Relaxed point defects in MgSiO3 (Cmcm)

Each is one defect in a periodic cell, named by the atoms that it adds and removes. Nearby atoms may have rearranged, and its site needn't be the most stable one. Unless it was free, the lattice is the bulk crystal's, which may come from another functional.

One interstitial He atom (HeMg16O48Si16), relaxed in r2SCAN with the lattice free:
81
Lattice="-5.3723 0.0507 -6.6997 5.3723 9.1561 -0.0694 10.7446 18.4137 -13.5381" pbc="T T T"
O 5.363 17.767 -18.556
Mg 8.066 20.878 -18.612
O 6.717 19.494 -17.354
O 10.753 24.2 -17.336
Si 9.41 23.076 -16.981
Si 5.395 18.445 -16.876
Si 8.04 18.445 -16.876
O 8.14 21.967 -16.664
O 6.717 17.28 -16.483
Mg 9.357 20.662 -15.355
O 12.09 23.694 -15.287
O 4.037 14.55 -15.214
Mg 5.378 16.066 -15.206
O 8.039 19.11 -15.15
Mg 1.345 11.335 -14.485
O 10.747 21.861 -13.999
O 14.774 26.424 -13.961
O 2.682 12.711 -13.94
O 6.717 17.275 -13.866
Si 4.035 13.853 -13.551
Si 12.09 23.018 -13.616
Si 8.089 18.381 -13.475
Si 10.746 18.428 -13.514
O 5.375 14.998 -13.169
O 13.432 24.154 -13.238
O 9.398 19.557 -13.103
O 1.345 10.352 -12.915
O 4.009 13.196 -11.902
Mg 9.403 16.207 -11.852
Mg 10.741 20.827 -11.912
O 12.09 22.343 -11.945
Mg 6.717 16.21 -11.822
O 8.069 17.724 -11.817
O -0.006 8.568 -11.748
Mg 2.703 11.646 -11.693
O 5.373 15.032 -10.571
O 8.062 15.032 -10.571
O 9.412 19.549 -10.52
O 1.345 10.391 -10.42
Si 6.717 13.846 -10.195
Si 4.025 13.869 -10.212
Si 2.694 9.233 -10.073
O 5.294 12.76 -9.894
O 2.684 12.695 -9.835
O 9.419 17.257 -9.783
O 1.345 8.096 -9.708
He 12.09 20.818 -9.37
Mg 4.078 11.455 -8.585
O 6.717 14.486 -8.527
Mg 8.062 16.007 -8.509
O 10.768 19.059 -8.451
O -1.347 5.343 -8.445
Mg 0.001 6.851 -8.44
O 2.712 9.903 -8.41
Mg 1.345 11.405 -8.409
O -2.684 3.498 -7.16
O 5.38 12.66 -7.24
O 9.405 17.217 -7.191
O 1.345 8.082 -7.134
Si -1.345 4.646 -6.782
Si 6.717 13.831 -6.844
Si 2.689 9.221 -6.745
Si 5.346 9.174 -6.706
O 8.053 14.95 -6.475
O 0.01 5.794 -6.405
O -4.027 1.219 -6.322
O 4.037 10.35 -6.334
O 6.717 13.117 -5.176
O -1.319 3.989 -5.133
Mg 1.345 7.017 -5.088
Mg 4.032 7.001 -5.083
O 2.7 8.51 -5.087
Mg 5.359 11.595 -4.993
O 2.682 5.786 -3.798
O 4.023 10.342 -3.751
Si 1.345 4.625 -3.417
Si 5.368 9.182 -3.373
O 0.006 3.488 -3.066
O 4.016 8.051 -3.014
Mg 2.685 6.808 -1.738
O 5.351 9.852 -1.711

N in place of one O atom (Mg24NO71Si24, charge +1), loosely relaxed in r2SCAN:
120
Lattice="8.0538 0 -6.6562 8.0538 0 6.6562 0 -9.0931 -6.6562" pbc="T T T"
O 6.712 -7.952 -10.347
O 9.395 -7.952 -10.347
N 8.054 -5.647 -9.177
Mg 6.67 -7.03 -8.365
Mg 9.437 -7.03 -8.365
O 5.345 -8.464 -8.326
O 8.054 -8.492 -8.327
O 10.762 -8.464 -8.326
O 2.681 -8.43 -8.323
O 13.426 -8.43 -8.323
Mg 4.017 -6.911 -8.322
Mg 12.09 -6.91 -8.322
Mg 8.054 -2.33 -8.33
O 8.053 -5.626 -7.559
O 5.341 -5.667 -7.053
O 10.765 -5.666 -7.053
Si 2.684 -9.087 -6.654
Si 13.422 -9.087 -6.653
Si 6.622 -4.47 -6.693
Si 9.485 -4.469 -6.692
Si 8.054 -0.018 -6.666
O 1.339 -7.949 -6.287
O 4.03 -7.941 -6.292
O 6.722 -7.932 -6.311
O 9.386 -7.932 -6.311
O 12.077 -7.94 -6.292
O 14.768 -7.95 -6.287
O 8.053 -3.451 -6.327
O 5.327 -3.374 -6.26
O 10.78 -3.374 -6.26
Mg 5.372 -6.724 -5.058
Mg 10.736 -6.724 -5.058
O 6.756 -5.251 -5.107
O 9.352 -5.252 -5.106
O 4.029 -5.212 -4.993
O 12.079 -5.212 -4.993
Mg 6.704 -2.17 -4.972
Mg 9.404 -2.171 -4.972
O 8.054 -0.669 -4.992
Mg 8.054 -6.792 -4.851
Mg 2.685 -6.724 -4.93
Mg 13.422 -6.724 -4.93
O 1.299 -5.256 -4.882
O 14.809 -5.256 -4.883
O 4.029 -7.943 -3.702
O 6.716 -7.942 -3.704
O 9.392 -7.941 -3.704
O 12.078 -7.944 -3.703
O 2.713 -3.394 -3.699
O 5.401 -3.414 -3.714
O 8.054 -3.417 -3.73
O 10.707 -3.414 -3.714
O 13.394 -3.393 -3.699
Si 5.371 -9.08 -3.338
Si 10.735 -9.08 -3.338
Si 1.386 -4.513 -3.254
Si 4.052 -4.546 -3.326
Si 6.723 -4.546 -3.331
Si 9.385 -4.546 -3.331
Si 12.056 -4.546 -3.326
Si 14.72 -4.513 -3.254
Si 5.358 -0.017 -3.336
Si 8.054 -0.021 -3.331
Si 10.75 -0.017 -3.337
O 5.41 -5.694 -2.978
O 8.054 -5.699 -2.982
O 10.698 -5.694 -2.977
O 4.022 -1.155 -2.968
O 6.706 -1.168 -2.967
O 9.402 -1.168 -2.967
O 12.085 -1.155 -2.968
O 2.739 -5.683 -2.925
O 13.368 -5.684 -2.925
O 8.053 -8.431 -1.667
Mg 6.708 -6.913 -1.66
Mg 9.399 -6.913 -1.66
O 4.067 -3.866 -1.656
O 6.733 -3.887 -1.658
O 9.374 -3.887 -1.658
O 12.04 -3.866 -1.657
Mg 5.401 -2.362 -1.656
Mg 10.706 -2.363 -1.656
Mg 2.737 -2.299 -1.68
Mg 13.37 -2.299 -1.68
O 1.418 -3.772 -1.645
O 14.689 -3.772 -1.645
Mg 8.054 -2.358 -1.648
O 1.342 -1.151 -0.369
O 4.028 -1.153 -0.37
O 6.709 -1.159 -0.366
O 9.399 -1.159 -0.366
O 12.079 -1.153 -0.37
O 14.765 -1.151 -0.369
O 5.404 -5.695 -0.347
O 8.054 -5.704 -0.344
O 10.703 -5.695 -0.347
Si 4.063 -4.542 0.004
Si 6.727 -4.549 0.022
Si 9.381 -4.55 0.022
Si 12.044 -4.542 0.004
Si 5.365 -0.012 0
Si 8.054 -0.01 0
Si 10.743 -0.012 0
O 5.404 -3.413 0.398
O 8.054 -3.418 0.409
O 10.703 -3.414 0.399
Mg 8.054 -6.801 1.533
Mg 4.035 -2.177 1.664
Mg 6.714 -2.183 1.686
Mg 9.394 -2.183 1.686
Mg 12.073 -2.177 1.665
O 2.689 -0.659 1.661
O 5.375 -0.654 1.66
O 8.054 -0.659 1.662
O 10.733 -0.654 1.66
O 13.419 -0.659 1.661
O 8.053 -3.4 2.999
Si 8.055 -0.01 3.331
O 6.71 -1.141 3.694
O 9.398 -1.143 3.694

N in place of one O atom (Mg24NO71Si24, charge +3), loosely relaxed in r2SCAN:
120
Lattice="8.0538 0 -6.6562 8.0538 0 6.6562 0 -9.0931 -6.6562" pbc="T T T"
Si 8.056 -9.092 -13.281
O 6.719 -7.961 -10.406
O 9.407 -7.961 -10.405
O 8.055 -5.719 -9.623
O 2.662 -8.442 -8.369
O 8.058 -8.356 -8.439
O 13.445 -8.444 -8.359
Mg 6.699 -6.846 -8.422
Mg 9.415 -6.845 -8.42
O 5.402 -8.433 -8.325
O 10.712 -8.433 -8.325
Mg 4.05 -6.906 -8.318
Mg 12.066 -6.911 -8.323
O 6.706 -3.898 -8.318
O 9.4 -3.895 -8.316
Mg 8.05 -2.416 -8.197
O 5.372 -5.71 -7.018
O 8.054 -5.696 -7.042
O 10.736 -5.71 -7.021
Si 8.054 -8.994 -6.927
Si 5.378 -9.092 -6.657
Si 10.728 -9.091 -6.658
Si 4.027 -4.55 -6.653
Si 12.083 -4.552 -6.655
Si 6.704 -4.547 -6.665
Si 9.402 -4.546 -6.665
O 1.362 -7.962 -6.286
O 4.042 -7.958 -6.3
O 6.78 -7.981 -6.28
O 9.332 -7.981 -6.28
O 12.059 -7.961 -6.291
O 14.751 -7.964 -6.282
O 5.365 -3.393 -6.293
O 8.054 -3.393 -6.29
O 10.743 -3.395 -6.293
Mg 8.053 -6.648 -5.204
Mg 2.678 -6.72 -4.99
Mg 5.352 -6.675 -5.007
Mg 10.756 -6.669 -5.021
Mg 13.435 -6.721 -4.996
O 4.017 -5.188 -4.993
O 6.709 -5.197 -5.003
O 9.398 -5.196 -5.004
O 12.092 -5.195 -4.997
Mg 6.704 -2.233 -4.972
Mg 9.407 -2.234 -4.97
O 8.058 -0.706 -5.019
O 4.008 -7.939 -3.723
O 6.683 -7.874 -3.718
O 9.455 -7.868 -3.74
O 12.125 -7.934 -3.729
O 2.67 -3.379 -3.688
O 5.368 -3.394 -3.691
O 8.056 -3.411 -3.69
O 10.74 -3.397 -3.692
O 13.428 -3.393 -3.696
Si 5.305 -9.046 -3.366
Si 10.841 -9.023 -3.369
Si 8.063 -0.008 -3.399
Si 6.713 -4.566 -3.332
Si 9.4 -4.568 -3.33
Si 12.083 -4.552 -3.329
Si 1.34 -4.546 -3.329
Si 4.026 -4.548 -3.327
Si 14.767 -4.549 -3.33
Si 5.41 -0.003 -3.345
Si 10.722 -0.005 -3.343
Si 8.085 -8.566 -3.182
O 2.683 -5.697 -2.964
O 5.363 -5.702 -2.962
O 8.058 -5.716 -2.959
O 10.75 -5.704 -2.959
O 13.429 -5.702 -2.963
O 3.998 -1.139 -2.966
O 12.12 -1.147 -2.963
O 6.723 -1.151 -2.949
O 9.396 -1.151 -2.946
O 4.034 -3.907 -1.661
O 6.714 -3.909 -1.662
O 9.396 -3.908 -1.659
O 12.074 -3.909 -1.66
Mg 5.369 -2.399 -1.711
Mg 8.055 -2.412 -1.715
Mg 10.741 -2.4 -1.709
O 8.052 -8.265 -1.609
Mg 2.721 -2.425 -1.578
Mg 13.387 -2.427 -1.588
Mg 6.657 -6.801 -1.547
Mg 9.452 -6.795 -1.518
O 5.369 -5.705 -0.362
O 8.055 -5.696 -0.355
O 10.742 -5.702 -0.358
O 4.065 -1.153 -0.379
O 12.039 -1.155 -0.367
O 1.348 -1.132 -0.44
O 14.769 -1.132 -0.441
O 6.802 -1.117 -0.32
O 9.308 -1.119 -0.308
Si 6.714 -4.55 0
Si 9.397 -4.546 0.004
Si 2.699 -0.016 -0.002
Si 13.412 -0.012 -0.006
O 5.378 -3.394 0.356
O 8.054 -3.387 0.373
O 10.728 -3.39 0.361
Mg 6.668 -2.34 1.566
Mg 9.419 -2.328 1.574
Mg 8.057 -6.699 1.679
O 6.709 -5.199 1.656
O 9.402 -5.196 1.659
Mg 4.033 -2.195 1.691
Mg 12.07 -2.195 1.685
O 2.693 -0.694 1.654
O 5.449 -0.669 1.679
O 10.649 -0.675 1.704
O 13.42 -0.694 1.652
N 7.996 -1.006 2.709
O 8.054 -3.45 2.956
O 6.844 -1.22 3.636
O 9.151 -1.168 3.691

N in place of one O atom (Mg24NO71Si24, charge +2, atomic moments summing to 0.8 μB), loosely relaxed in r2SCAN:
120
Lattice="8.0538 0 -6.6562 8.0538 0 6.6562 0 -9.0931 -6.6562" pbc="T T T"
O 6.721 -7.914 -10.319
O 9.386 -7.914 -10.318
N 8.053 -5.535 -9.19
O 5.319 -8.478 -8.316
O 8.053 -8.471 -8.317
O 10.788 -8.478 -8.316
O 2.671 -8.444 -8.316
O 13.435 -8.444 -8.316
Mg 6.599 -7.063 -8.297
Mg 9.507 -7.063 -8.296
Mg 3.984 -6.914 -8.327
Mg 12.122 -6.914 -8.329
Mg 8.054 -2.358 -8.326
O 8.053 -5.757 -7.792
O 5.335 -5.665 -7.053
O 10.771 -5.665 -7.053
Si 6.556 -4.441 -6.664
Si 9.552 -4.44 -6.663
Si 8.053 -0.025 -6.661
Si 2.68 -9.09 -6.648
Si 13.428 -9.09 -6.648
O 8.054 -3.539 -6.379
O 1.338 -7.953 -6.283
O 14.769 -7.952 -6.283
O 4.024 -7.94 -6.285
O 6.718 -7.924 -6.307
O 9.389 -7.924 -6.307
O 12.083 -7.939 -6.286
O 5.303 -3.357 -6.257
O 10.804 -3.355 -6.257
O 6.75 -5.258 -5.119
O 9.358 -5.258 -5.118
Mg 5.367 -6.734 -5.04
Mg 10.741 -6.734 -5.039
O 4.028 -5.211 -4.998
O 12.08 -5.212 -4.998
O 8.054 -0.654 -4.978
Mg 2.689 -6.736 -4.944
Mg 13.419 -6.735 -4.944
O 1.311 -5.254 -4.903
O 14.797 -5.254 -4.904
Mg 6.699 -2.141 -4.926
Mg 9.409 -2.141 -4.926
Mg 8.054 -6.795 -4.827
O 8.054 -3.412 -3.753
O 4.034 -7.942 -3.689
O 6.719 -7.95 -3.695
O 9.389 -7.95 -3.695
O 12.073 -7.942 -3.69
O 2.736 -3.382 -3.713
O 5.41 -3.409 -3.72
O 10.698 -3.407 -3.721
O 13.372 -3.381 -3.713
Si 5.379 -9.087 -3.33
Si 10.729 -9.087 -3.33
Si 1.46 -4.498 -3.304
Si 4.077 -4.545 -3.331
Si 6.725 -4.54 -3.331
Si 9.385 -4.54 -3.331
Si 12.03 -4.544 -3.331
Si 14.647 -4.498 -3.305
Si 5.35 -0.011 -3.326
Si 8.054 0 -3.318
Si 10.757 -0.011 -3.326
O 5.416 -5.694 -2.983
O 8.055 -5.689 -2.992
O 10.692 -5.695 -2.982
O 4.021 -1.156 -2.966
O 6.706 -1.151 -2.959
O 9.402 -1.151 -2.958
O 12.087 -1.156 -2.965
O 2.745 -5.682 -2.932
O 13.362 -5.682 -2.932
O 8.053 -8.447 -1.66
Mg 6.717 -6.925 -1.66
Mg 9.391 -6.926 -1.66
O 4.071 -3.868 -1.661
O 6.737 -3.881 -1.666
O 9.369 -3.88 -1.666
O 12.036 -3.868 -1.662
O 1.431 -3.808 -1.651
O 14.676 -3.808 -1.651
Mg 5.399 -2.357 -1.652
Mg 10.708 -2.358 -1.652
Mg 2.737 -2.295 -1.678
Mg 13.37 -2.295 -1.68
Mg 8.053 -2.346 -1.644
O 5.409 -5.694 -0.359
O 8.054 -5.703 -0.355
O 10.699 -5.696 -0.358
O 4.023 -1.156 -0.357
O 6.708 -1.153 -0.361
O 9.401 -1.153 -0.36
O 12.085 -1.156 -0.357
O 1.336 -1.166 -0.35
O 14.77 -1.167 -0.35
Si 4.088 -4.542 0.001
Si 6.734 -4.546 0.012
Si 9.375 -4.547 0.011
Si 12.018 -4.543 0
Si 5.352 -0.015 0.011
Si 8.054 -0.006 0.007
Si 10.755 -0.015 0.012
O 5.414 -3.411 0.389
O 8.055 -3.41 0.415
O 10.694 -3.411 0.39
Mg 8.054 -6.794 1.505
Mg 6.706 -2.167 1.646
Mg 9.401 -2.167 1.648
Mg 4.032 -2.166 1.667
Mg 12.076 -2.166 1.668
O 8.054 -0.66 1.665
O 2.687 -0.642 1.674
O 5.372 -0.65 1.666
O 10.736 -0.65 1.666
O 13.421 -0.643 1.674
O 8.054 -3.458 3.021
Si 8.054 -0.023 3.341
O 6.714 -1.161 3.695
O 9.394 -1.16 3.695

N in place of one O atom (Mg24NO71Si24, atomic moments summing to 0.7 μB), loosely relaxed in r2SCAN:
120
Lattice="8.0538 0 -6.6562 8.0538 0 6.6562 0 -9.0931 -6.6562" pbc="T T T"
O 6.711 -7.945 -10.367
O 9.391 -7.944 -10.368
N 8.052 -5.681 -9.505
O 8.051 -8.452 -8.327
O 2.684 -8.425 -8.328
O 5.366 -8.434 -8.33
O 10.737 -8.434 -8.329
O 13.418 -8.423 -8.328
Mg 4.029 -6.905 -8.322
Mg 6.708 -6.929 -8.333
Mg 9.394 -6.929 -8.332
Mg 12.073 -6.904 -8.325
O 6.701 -3.861 -8.312
O 9.4 -3.862 -8.31
Mg 8.051 -2.356 -8.344
O 5.366 -5.685 -7.027
O 8.052 -5.677 -7.034
O 10.735 -5.686 -7.027
Si 2.685 -9.09 -6.663
Si 13.417 -9.09 -6.664
Si 6.708 -4.538 -6.653
Si 9.395 -4.536 -6.651
Si 12.079 -4.543 -6.652
O 1.338 -7.948 -6.298
O 4.026 -7.944 -6.291
O 6.71 -7.946 -6.294
O 9.393 -7.945 -6.296
O 12.078 -7.941 -6.292
O 14.763 -7.947 -6.299
O 5.363 -3.395 -6.278
O 8.05 -3.386 -6.277
O 10.738 -3.393 -6.278
Mg 2.687 -6.725 -4.969
Mg 5.37 -6.726 -5.006
Mg 8.05 -6.73 -4.991
Mg 10.733 -6.725 -5.008
Mg 13.415 -6.723 -4.969
O 4.028 -5.207 -4.992
O 6.711 -5.207 -4.993
O 9.391 -5.209 -4.993
O 12.074 -5.207 -4.992
Mg 6.709 -2.183 -4.993
Mg 9.394 -2.183 -4.994
O 8.051 -0.666 -5.003
O 4.024 -7.943 -3.709
O 6.709 -7.939 -3.71
O 9.394 -7.937 -3.712
O 12.078 -7.944 -3.71
O 2.692 -3.391 -3.698
O 5.371 -3.399 -3.697
O 8.051 -3.399 -3.696
O 10.732 -3.397 -3.696
O 13.412 -3.394 -3.698
Si 5.365 -9.088 -3.337
Si 8.053 -9.087 -3.339
Si 10.736 -9.087 -3.337
Si 1.354 -4.531 -3.318
Si 4.031 -4.547 -3.322
Si 6.712 -4.547 -3.324
Si 9.391 -4.547 -3.325
Si 12.068 -4.547 -3.322
Si 14.749 -4.534 -3.318
Si 5.366 -0.002 -3.338
Si 8.052 -0.003 -3.336
Si 10.737 -0.002 -3.338
O 2.719 -5.689 -2.952
O 5.377 -5.692 -2.953
O 8.052 -5.695 -2.954
O 10.724 -5.693 -2.953
O 13.381 -5.688 -2.95
O 6.707 -1.152 -2.968
O 9.397 -1.152 -2.967
O 4.024 -1.148 -2.966
O 12.078 -1.148 -2.964
O 8.05 -8.427 -1.675
Mg 6.706 -6.907 -1.678
Mg 9.397 -6.908 -1.677
O 4.033 -3.874 -1.656
O 6.711 -3.881 -1.659
O 9.39 -3.881 -1.66
O 12.071 -3.873 -1.656
Mg 2.69 -2.352 -1.668
Mg 5.372 -2.36 -1.665
Mg 8.052 -2.362 -1.665
Mg 10.729 -2.362 -1.667
Mg 13.411 -2.352 -1.664
O 5.372 -5.693 -0.365
O 8.052 -5.698 -0.371
O 10.729 -5.696 -0.364
O 6.708 -1.154 -0.379
O 9.396 -1.153 -0.376
O 1.341 -1.147 -0.383
O 4.026 -1.148 -0.38
O 12.077 -1.149 -0.379
O 14.761 -1.148 -0.383
Si 6.709 -4.547 0.003
Si 9.395 -4.546 0.003
Si 12.073 -4.544 0.004
Si 5.368 -0.002 -0.007
Si 8.051 -0.004 -0.008
Si 10.737 -0.001 -0.006
O 5.375 -3.402 0.384
O 8.051 -3.409 0.377
O 10.727 -3.4 0.385
Mg 8.05 -6.777 1.541
O 6.725 -5.23 1.687
O 9.377 -5.231 1.687
Mg 4.024 -2.182 1.661
Mg 6.713 -2.182 1.673
Mg 9.39 -2.183 1.677
Mg 12.078 -2.183 1.662
O 2.682 -0.663 1.655
O 5.367 -0.663 1.658
O 8.053 -0.659 1.656
O 10.737 -0.663 1.657
O 13.42 -0.664 1.655
O 8.05 -3.357 2.952
O 6.707 -1.137 3.691
O 9.396 -1.139 3.693
Si 8.051 -0.013 6.639

N in place of one O atom (Mg48NO143Si48, charge -1), loosely relaxed in r2SCAN:
240
Lattice="0 0 -13.3123 8.0538 9.0931 -6.6562 8.0538 -9.0931 -6.6562" pbc="T T T"
O 14.747 1.107 -23.676
Si 13.42 -0.013 -23.296
O 12.076 -1.154 -22.919
O 14.762 -1.171 -22.921
O 12.089 -3.882 -21.632
Mg 10.741 -2.368 -21.622
Mg 13.426 -2.363 -21.628
O 10.741 0.667 -21.63
O 13.428 0.665 -21.633
Mg 12.094 2.189 -21.636
O 10.751 -5.697 -20.348
O 14.763 -1.152 -20.337
O 9.396 -1.147 -20.34
O 12.08 -1.146 -20.339
O 10.735 3.4 -20.339
Si 8.054 -9.083 -19.959
Si 9.397 -4.549 -19.965
Si 8.054 -0.005 -19.962
Si 10.738 -0.002 -19.965
Si 13.426 0.005 -19.971
Si 9.395 4.548 -19.968
O 8.054 -3.395 -19.599
O 10.75 -3.393 -19.6
O 9.396 1.149 -19.593
O 14.766 1.148 -19.599
O 12.08 1.151 -19.595
O 8.054 5.695 -19.593
O 10.731 5.697 -19.592
O 6.687 -5.193 -18.33
O 9.42 -5.193 -18.33
Mg 6.715 -2.21 -18.267
Mg 9.392 -2.21 -18.267
Mg 12.076 -2.187 -18.299
O 8.054 -0.668 -18.3
O 10.734 -0.667 -18.301
O 13.419 -0.662 -18.303
Mg 8.054 2.361 -18.305
Mg 10.739 2.363 -18.306
Mg 13.425 2.37 -18.313
O 6.713 3.879 -18.304
O 9.394 3.878 -18.304
O 12.075 3.882 -18.3
Mg 6.709 6.905 -18.304
Mg 9.398 6.905 -18.304
O 8.054 8.417 -18.303
Mg 8.054 -6.678 -18.175
O 5.366 -3.402 -17
O 8.054 -3.358 -17.007
O 10.741 -3.402 -17
O 6.712 1.155 -17.014
O 9.396 1.155 -17.014
O 12.079 1.152 -17.014
O 14.764 1.153 -17.012
O 5.371 5.691 -17.013
O 8.054 5.689 -17.014
O 10.736 5.691 -17.013
Si 6.755 -4.593 -16.607
Si 9.352 -4.593 -16.607
Si 4.035 -4.543 -16.64
Si 12.072 -4.543 -16.64
Si 5.37 0.005 -16.639
Si 8.054 0.005 -16.64
Si 10.738 0.005 -16.639
Si 13.423 0.006 -16.641
Si 4.028 4.546 -16.637
Si 6.712 4.545 -16.64
Si 9.396 4.544 -16.639
Si 12.079 4.546 -16.637
Si 8.054 9.074 -16.637
O 5.323 -5.703 -16.268
N 8.054 -5.736 -16.253
O 10.784 -5.703 -16.268
O 4.026 -1.143 -16.267
O 6.709 -1.136 -16.263
O 9.399 -1.136 -16.263
O 12.081 -1.142 -16.267
O 14.766 -1.144 -16.268
O 5.373 3.396 -16.266
O 8.054 3.395 -16.266
O 10.735 3.396 -16.266
O 8.054 -8.458 -14.977
Mg 6.742 -6.892 -15.042
Mg 9.365 -6.892 -15.042
O 4.017 -3.877 -14.968
O 12.091 -3.877 -14.968
Mg 2.684 -2.359 -14.977
Mg 5.366 -2.365 -14.987
Mg 8.054 -2.368 -14.989
Mg 10.742 -2.365 -14.987
Mg 13.424 -2.359 -14.976
O 2.684 0.668 -14.976
O 5.368 0.672 -14.975
O 8.054 0.671 -14.974
O 10.74 0.671 -14.975
O 13.423 0.668 -14.976
Mg 4.023 2.188 -14.972
Mg 6.711 2.187 -14.974
Mg 9.397 2.186 -14.973
Mg 12.084 2.188 -14.973
O 6.714 5.211 -14.977
O 9.393 5.211 -14.976
Mg 8.054 6.731 -14.974
O 6.698 -3.855 -14.945
O 9.41 -3.855 -14.945
O 5.367 -5.684 -13.676
O 10.74 -5.684 -13.676
O 1.342 -1.149 -13.685
O 4.028 -1.146 -13.687
O 6.711 -1.139 -13.683
O 9.396 -1.139 -13.683
O 12.079 -1.146 -13.687
O 14.765 -1.149 -13.685
O 5.376 3.397 -13.686
O 8.054 3.396 -13.685
O 10.731 3.397 -13.686
O 8.054 -5.67 -13.621
Si 8.054 -9.09 -13.314
Si 4.028 -4.542 -13.309
Si 6.714 -4.533 -13.303
Si 9.394 -4.533 -13.303
Si 12.08 -4.542 -13.309
Si 2.683 -0.001 -13.31
Si 5.369 0.001 -13.311
Si 8.054 0.002 -13.31
Si 10.738 0.001 -13.311
Si 13.424 -0.001 -13.31
Si 4.029 4.546 -13.312
Si 6.713 4.546 -13.312
Si 9.394 4.546 -13.312
Si 12.078 4.546 -13.312
O 5.355 -3.389 -12.923
O 8.054 -3.374 -12.913
O 10.752 -3.388 -12.923
O 1.347 1.143 -12.934
O 4.028 1.147 -12.936
O 12.08 1.147 -12.936
O 14.761 1.143 -12.934
O 6.712 1.153 -12.935
O 9.396 1.153 -12.936
O 5.376 5.696 -12.941
O 8.054 5.696 -12.941
O 10.732 5.696 -12.941
Mg 8.054 -6.71 -11.664
O 2.692 -0.679 -11.65
O 13.415 -0.679 -11.65
O 4.037 3.884 -11.654
O 12.07 3.884 -11.654
Mg 6.71 6.916 -11.651
Mg 9.397 6.916 -11.65
O 6.702 -5.199 -11.631
O 9.406 -5.199 -11.631
Mg 4.034 -2.19 -11.648
Mg 6.715 -2.186 -11.647
Mg 9.393 -2.186 -11.647
Mg 12.074 -2.19 -11.648
O 5.372 -0.667 -11.646
O 8.054 -0.663 -11.644
O 10.735 -0.667 -11.647
Mg 2.681 2.37 -11.646
Mg 5.369 2.365 -11.642
Mg 8.054 2.363 -11.646
Mg 10.739 2.365 -11.642
Mg 13.426 2.37 -11.646
O 6.714 3.883 -11.649
O 9.393 3.883 -11.649
O 8.054 8.431 -11.646
O 1.361 1.107 -10.363
O 4.033 1.139 -10.357
O 6.713 1.149 -10.353
O 9.394 1.15 -10.353
O 12.074 1.139 -10.357
O 5.374 5.7 -10.356
O 8.054 5.7 -10.358
O 10.734 5.7 -10.356
O 5.364 -3.395 -10.346
O 8.054 -3.395 -10.341
O 10.743 -3.395 -10.346
Si 8.054 -9.084 -9.984
Si 6.709 -4.545 -9.977
Si 9.399 -4.545 -9.977
Si 2.688 -0.013 -9.984
Si 5.371 -0.002 -9.981
Si 8.054 -0.001 -9.98
Si 10.737 -0.002 -9.982
Si 6.711 4.55 -9.984
Si 9.396 4.55 -9.983
O 5.363 -5.695 -9.608
O 8.054 -5.693 -9.609
O 10.745 -5.695 -9.608
O 1.346 -1.171 -9.608
O 4.031 -1.154 -9.606
O 6.712 -1.148 -9.607
O 9.395 -1.148 -9.607
O 5.381 3.403 -9.613
O 8.054 3.4 -9.611
O 10.726 3.402 -9.613
O 8.054 -8.423 -8.317
Mg 6.714 -6.904 -8.304
Mg 9.394 -6.904 -8.303
O 4.018 -3.882 -8.319
O 6.706 -3.884 -8.317
O 9.401 -3.884 -8.317
Mg 2.681 -2.363 -8.315
Mg 5.366 -2.368 -8.31
Mg 8.054 -2.371 -8.305
O 2.68 0.664 -8.321
O 5.367 0.667 -8.318
O 8.054 0.667 -8.317
Mg 4.013 2.189 -8.323
Mg 6.707 2.185 -8.321
Mg 9.4 2.185 -8.32
O 6.715 5.217 -8.318
O 9.392 5.217 -8.318
Mg 8.054 6.741 -8.315
O 5.356 -5.697 -7.036
O 8.054 -5.694 -7.035
O 1.344 -1.152 -7.025
O 4.027 -1.146 -7.027
O 6.711 -1.147 -7.027
O 5.372 3.4 -7.027
O 8.054 3.397 -7.03
Si 6.711 -4.549 -6.652
Si 2.682 0.005 -6.659
Si 5.37 -0.002 -6.653
Si 6.712 4.548 -6.656
O 5.357 -3.393 -6.288
O 1.342 1.148 -6.287
O 6.712 1.149 -6.28
O 4.028 1.151 -6.283
O 5.377 5.697 -6.28
Mg 4.032 -2.187 -4.986
O 2.688 -0.662 -4.991
O 5.374 -0.667 -4.989
Mg 2.682 2.37 -5.001
Mg 5.368 2.363 -4.993
O 4.032 3.882 -4.988
O 1.343 1.153 -3.7
O 4.029 1.152 -3.701
Si 2.684 0.006 -3.329
O 1.342 -1.143 -2.956
